Relaxed structures: Sr on CdTe(001)

The contact is strained to fit the semiconductor's face, in one or more orientations, and the learned potential PET-MAD chose the terminations. DFT then relaxed each cell, with the semiconductor's middle held.

A periodic cell with two interfaces (Cd27Sr22Te35), relaxed in r2SCAN:
84
Lattice="9.2781 0 0 0 9.2781 0 -1.6676 6.8106 36.4481" pbc="T T T"
Cd 2.32 2.32 0
Cd 6.959 2.32 0
Cd 2.32 6.959 0
Cd 6.959 6.959 0
Te 2.32 4.639 1.64
Te 6.959 4.639 1.64
Te 2.32 9.278 1.64
Te 6.959 9.278 1.64
Cd 0 4.639 3.28
Cd 4.639 4.639 3.28
Cd 0 9.278 3.28
Cd 4.639 9.278 3.28
Te 0 2.319 4.92
Te 4.639 2.319 4.92
Te 0 6.959 4.92
Te 4.639 6.959 4.92
Cd 6.96 2.26 6.607
Cd 2.325 2.4 6.635
Cd 6.948 6.629 6.557
Cd 2.371 6.994 6.569
Cd 7.274 9.045 7.786
Cd 6.369 4.488 8.168
Te 1.69 9.352 8.306
Te 2.797 4.759 8.44
Cd 5.405 1.734 9.258
Sr 0.069 6.523 9.324
Te 6.797 8.199 10.606
Sr -0.369 10.644 10.636
Cd 2.942 11.162 10.665
Te 7.484 4.294 10.887
Sr 4.466 5.672 11.508
Te 1.887 7.763 12.486
Sr 5.22 9.598 12.862
Sr -0.233 5.354 13.621
Te 7.954 11.184 13.912
Sr 1.736 10.591 14.018
Te 2.872 4.239 14.206
Te 6.131 6.764 14.469
Sr 5.824 3.657 15.527
Sr 2.955 7.096 15.799
Te 4.269 10.094 16.057
Sr 7.677 8.977 16.414
Te -0.068 5.668 17.273
Sr 2.535 3.558 17.521
Sr 5.976 5.952 18.529
Sr 4.543 9.833 19.305
Sr -0.822 11.984 19.363
Sr 0.189 7.627 20.287
Te 3.085 12.514 20.836
Te 7.271 5.182 21.38
Te -0.663 10.276 22.141
Sr 4.232 6.335 22.269
Sr 2.431 9.968 23.09
Sr 5.922 11.8 23.083
Sr 0.537 13.278 23.112
Te 1.363 7.02 23.612
Te 5.108 8.757 24.424
Te 3.175 12.683 25.029
Sr 7.902 7.491 25.33
Te 7.663 13.112 25.489
Sr 3.233 6.459 26.588
Sr 5.349 11.433 27.161
Sr 0.821 11.789 27.338
Cd 6.42 5.884 27.816
Cd 0.047 6.031 27.928
Te 2.993 9.306 28.234
Te 7.773 9.514 28.202
Cd 7.769 13.157 29.606
Cd 4.646 13.8 29.619
Cd 1.765 13.88 29.789
Cd 0.74 9.108 29.992
Cd 5.37 9.099 29.95
Te 0.652 6.811 31.528
Te 5.291 6.811 31.528
Te 0.652 11.45 31.528
Te 5.291 11.45 31.528
Cd 2.972 6.811 33.168
Cd 7.611 6.811 33.168
Cd 2.972 11.45 33.168
Cd 7.611 11.45 33.168
Te 2.972 9.13 34.808
Te 7.611 9.13 34.808
Te 2.972 13.769 34.808
Te 7.611 13.769 34.808
